Relaxed structures: R-3m Bi2Se3(0001) on R3m GeTe(11-20)

7 cells of Bi2Se3(0001) on 4 of GeTe(11-20), with [10-10] along [1-100]; the film is strained by +4.1% and −4.5% in the plane and +0.6% along its normal. The learned potential PET-MAD placed the film on the substrate, for up to three pairs of terminations. DFT then relaxed up to 6 Å on each side of the interface, with the rest of the substrate held and the rest of the film rigid, and the same atoms of each slab alone.

The interface (42 Bi, 44 Ge, 63 Se and 44 Te atoms), relaxed in r2SCAN+rVV10:
193
Lattice="-4.0385 6.0019 0 -13.2395 -6.0019 0 0 0 64" pbc="T T F"
Te -13.454 -3.241 6.777
Te -9.135 -3.241 6.777
Te -8.854 2.761 6.777
Te -4.534 2.761 6.777
Ge -13.258 0.068 7.046
Ge -8.939 0.068 7.046
Ge -4.619 0.068 7.046
Ge -0.3 0.068 7.046
Ge -11.16 -3.065 8.657
Ge -6.84 -3.065 8.657
Ge -6.559 2.937 8.657
Ge -2.24 2.937 8.657
Te -15.475 -0.219 8.851
Te -11.156 -0.219 8.851
Te -6.836 -0.219 8.851
Te -2.517 -0.219 8.851
Te -13.417 -3.207 11.044
Te -9.098 -3.207 11.044
Te -8.817 2.795 11.044
Te -4.497 2.795 11.044
Ge -13.045 0.078 11.123
Ge -8.726 0.078 11.123
Ge -4.406 0.078 11.123
Ge -0.087 0.078 11.123
Ge -10.958 -3.014 13.107
Te -15.426 -0.207 13.107
Te -11.106 -0.207 13.107
Te -6.787 -0.207 13.107
Te -2.467 -0.207 13.107
Ge -10.677 2.988 13.107
Ge -6.358 2.988 13.107
Ge -2.038 2.988 13.107
Te -13.407 -3.208 15.195
Te -9.087 -3.208 15.195
Ge -12.977 -0.013 15.195
Ge -8.658 -0.013 15.195
Ge -4.338 -0.013 15.195
Te -8.806 2.794 15.195
Te -4.487 2.794 15.195
Ge -4.057 5.989 15.195
Ge -10.958 -3.014 17.284
Te -15.426 -0.207 17.284
Te -11.106 -0.207 17.284
Te -6.787 -0.207 17.284
Te -2.467 -0.207 17.284
Ge -10.677 2.988 17.284
Ge -6.358 2.988 17.284
Ge -2.038 2.988 17.284
Te -13.407 -3.208 19.372
Te -9.087 -3.208 19.372
Ge -12.977 -0.013 19.372
Ge -8.658 -0.013 19.372
Ge -4.338 -0.013 19.372
Te -8.806 2.794 19.372
Te -4.487 2.794 19.372
Ge -4.057 5.989 19.372
Ge -10.958 -3.014 21.46
Te -15.426 -0.207 21.46
Te -11.106 -0.207 21.46
Te -6.787 -0.207 21.46
Te -2.467 -0.207 21.46
Ge -10.677 2.988 21.46
Ge -6.358 2.988 21.46
Ge -2.038 2.988 21.46
Ge -13.059 0.092 23.434
Ge -8.73 0.077 23.443
Ge -4.42 0.073 23.437
Ge -0.096 0.092 23.422
Te -13.403 -3.198 23.48
Te -9.107 -3.196 23.514
Te -8.829 2.795 23.53
Te -4.506 2.792 23.513
Te -15.495 -0.18 25.707
Te -11.227 -0.17 25.685
Te -6.826 -0.19 25.701
Te -2.51 -0.198 25.682
Ge -11.222 -3.022 25.771
Ge -6.84 -3.046 25.808
Ge -6.535 2.945 25.784
Ge -2.232 2.956 25.751
Ge -8.964 0.111 27.502
Ge -4.582 0.119 27.504
Ge -0.301 0.132 27.545
Ge -13.302 0.167 27.538
Te -13.492 -3.195 27.646
Te -9.227 -3.153 27.624
Te -4.451 2.799 27.585
Te -8.862 2.77 27.676
Se -15.597 -0.609 30.668
Se -1.969 1.064 30.702
Se -11.908 -2.299 30.758
Se -5.133 -1.426 30.785
Se -8.725 0.202 30.752
Se -12.301 1.881 30.807
Se -5.613 2.796 30.803
Bi -14.292 -2.645 32.234
Bi -10.655 -4.387 32.294
Bi -7.451 -1.802 32.331
Bi -4.271 0.79 32.344
Bi -7.902 2.498 32.344
Bi -4.687 5.083 32.288
Bi -11.055 -0.111 32.373
Se -13.029 -4.682 34.207
Se -2.983 -1.266 34.237
Se -13.447 -0.431 34.21
Se -6.624 0.453 34.248
Se -3.386 3.055 34.247
Se -9.807 -2.175 34.271
Se -10.24 2.168 34.308
Bi -12.191 -2.471 36.187
Bi -5.363 -1.613 36.187
Bi -15.813 -0.756 36.187
Bi -8.985 0.101 36.187
Bi -2.157 0.959 36.187
Bi -12.607 1.816 36.187
Bi -5.779 2.674 36.187
Se -10.888 -4.487 37.749
Se -14.51 -2.772 37.749
Se -7.682 -1.915 37.749
Se -11.304 -0.2 37.749
Se -4.476 0.657 37.749
Se -8.098 2.372 37.749
Se -4.893 4.945 37.749
Se -13.027 -4.711 40.528
Se -9.821 -2.139 40.528
Se -2.993 -1.282 40.528
Se -13.443 -0.424 40.528
Se -6.615 0.433 40.528
Se -10.237 2.148 40.528
Se -3.409 3.006 40.528
Bi -12.144 -2.443 42.089
Bi -5.316 -1.586 42.089
Bi -15.766 -0.728 42.089
Bi -8.938 0.129 42.089
Bi -2.11 0.987 42.089
Bi -12.56 1.844 42.089
Bi -5.732 2.701 42.089
Se -10.819 -4.456 44.034
Se -14.442 -2.741 44.034
Se -7.614 -1.884 44.034
Se -11.236 -0.169 44.034
Se -4.408 0.689 44.034
Se -8.03 2.403 44.034
Se -4.824 4.976 44.034
Bi -13.121 -4.757 45.979
Bi -9.915 -2.185 45.979
Bi -3.087 -1.328 45.979
Bi -13.537 -0.47 45.979
Bi -6.709 0.387 45.979
Bi -10.332 2.102 45.979
Bi -3.504 2.959 45.979
Se -12.234 -2.486 47.541
Se -5.406 -1.629 47.541
Se -15.856 -0.772 47.541
Se -9.028 0.086 47.541
Se -2.2 0.943 47.541
Se -12.65 1.801 47.541
Se -5.822 2.658 47.541
Se -10.751 -4.425 50.32
Se -14.373 -2.711 50.32
Se -7.545 -1.853 50.32
Se -11.167 -0.138 50.32
Se -4.339 0.719 50.32
Se -7.961 2.434 50.32
Se -4.755 5.006 50.32
Bi -13.073 -4.729 51.881
Bi -9.868 -2.157 51.881
Bi -3.04 -1.3 51.881
Bi -13.49 -0.442 51.881
Bi -6.662 0.415 51.881
Bi -10.284 2.13 51.881
Bi -3.456 2.987 51.881
Se -12.231 -2.486 53.795
Se -5.403 -1.629 53.795
Se -15.853 -0.771 53.795
Se -9.025 0.086 53.795
Se -2.197 0.944 53.795
Se -12.647 1.801 53.795
Se -5.819 2.659 53.795
Bi -10.966 -4.53 55.733
Bi -14.588 -2.815 55.733
Bi -7.76 -1.958 55.733
Bi -11.382 -0.243 55.733
Bi -4.554 0.615 55.733
Bi -8.177 2.329 55.733
Bi -4.971 4.902 55.733
Se -13.297 -4.836 57.276
Se -10.092 -2.264 57.276
Se -3.264 -1.407 57.276
Se -13.714 -0.549 57.276
Se -6.886 0.308 57.276
Se -10.508 2.023 57.276
Se -3.68 2.881 57.276

The strained slab of R-3m Bi2Se3(0001) alone (42 Bi and 63 Se atoms), relaxed in r2SCAN+rVV10:
105
Lattice="-4.0385 6.0019 0 -13.2395 -6.0019 0 0 0 40.32" pbc="T T F"
Se -11.956 -2.346 6.916
Se -5.128 -1.487 6.915
Se -15.579 -0.631 6.916
Se -8.749 0.225 6.915
Se -1.921 1.085 6.916
Se -12.372 1.942 6.916
Se -5.545 2.799 6.916
Bi -10.665 -4.367 8.457
Bi -14.288 -2.651 8.457
Bi -7.46 -1.794 8.457
Bi -11.083 -0.079 8.457
Bi -4.254 0.779 8.457
Bi -7.877 2.492 8.456
Bi -4.672 5.065 8.456
Se -13.022 -4.695 10.397
Se -9.816 -2.123 10.397
Se -2.988 -1.266 10.396
Se -13.439 -0.408 10.397
Se -6.611 0.449 10.397
Se -10.233 2.165 10.397
Se -3.405 3.023 10.397
Bi -12.191 -2.457 12.317
Bi -5.363 -1.6 12.317
Bi -15.813 -0.742 12.317
Bi -8.985 0.115 12.317
Bi -2.157 0.973 12.317
Bi -12.607 1.83 12.317
Bi -5.779 2.688 12.317
Se -10.887 -4.473 13.878
Se -14.51 -2.759 13.878
Se -7.682 -1.901 13.878
Se -11.304 -0.186 13.878
Se -4.476 0.671 13.878
Se -8.098 2.386 13.878
Se -4.892 4.958 13.878
Se -13.026 -4.697 16.658
Se -9.82 -2.125 16.658
Se -2.992 -1.268 16.658
Se -13.443 -0.41 16.658
Se -6.615 0.447 16.658
Se -10.237 2.162 16.658
Se -3.409 3.019 16.658
Bi -12.143 -2.429 18.219
Bi -5.315 -1.572 18.219
Bi -15.765 -0.714 18.219
Bi -8.937 0.143 18.219
Bi -2.11 1 18.219
Bi -12.56 1.858 18.219
Bi -5.732 2.715 18.219
Se -10.819 -4.442 20.164
Se -14.441 -2.727 20.164
Se -7.613 -1.87 20.164
Se -11.236 -0.155 20.164
Se -4.407 0.702 20.164
Se -8.03 2.417 20.164
Se -4.824 4.989 20.164
Bi -13.12 -4.744 22.108
Bi -9.915 -2.171 22.108
Bi -3.087 -1.314 22.108
Bi -13.537 -0.456 22.108
Bi -6.709 0.401 22.108
Bi -10.331 2.116 22.108
Bi -3.503 2.973 22.108
Se -12.234 -2.473 23.67
Se -5.406 -1.615 23.67
Se -15.856 -0.758 23.67
Se -9.028 0.1 23.67
Se -2.2 0.957 23.67
Se -12.65 1.814 23.67
Se -5.822 2.672 23.67
Se -10.75 -4.412 26.45
Se -14.372 -2.697 26.45
Se -7.544 -1.839 26.45
Se -11.167 -0.124 26.45
Se -4.339 0.733 26.45
Se -7.961 2.448 26.45
Se -4.755 5.02 26.45
Bi -13.073 -4.716 28.01
Bi -9.867 -2.143 28.01
Bi -3.039 -1.286 28.01
Bi -13.489 -0.429 28.01
Bi -6.662 0.429 28.01
Bi -10.284 2.144 28.01
Bi -3.456 3.001 28.01
Se -12.231 -2.472 29.924
Se -5.403 -1.615 29.924
Se -15.853 -0.757 29.924
Se -9.025 0.1 29.924
Se -2.197 0.957 29.924
Se -12.647 1.815 29.924
Se -5.819 2.672 29.924
Bi -10.966 -4.516 31.863
Bi -14.588 -2.801 31.863
Bi -7.76 -1.944 31.863
Bi -11.382 -0.229 31.863
Bi -4.554 0.628 31.863
Bi -8.176 2.343 31.863
Bi -4.97 4.915 31.863
Se -13.297 -4.822 33.405
Se -10.091 -2.25 33.405
Se -3.263 -1.393 33.405
Se -13.713 -0.535 33.405
Se -6.886 0.322 33.405
Se -10.508 2.037 33.405
Se -3.68 2.894 33.405
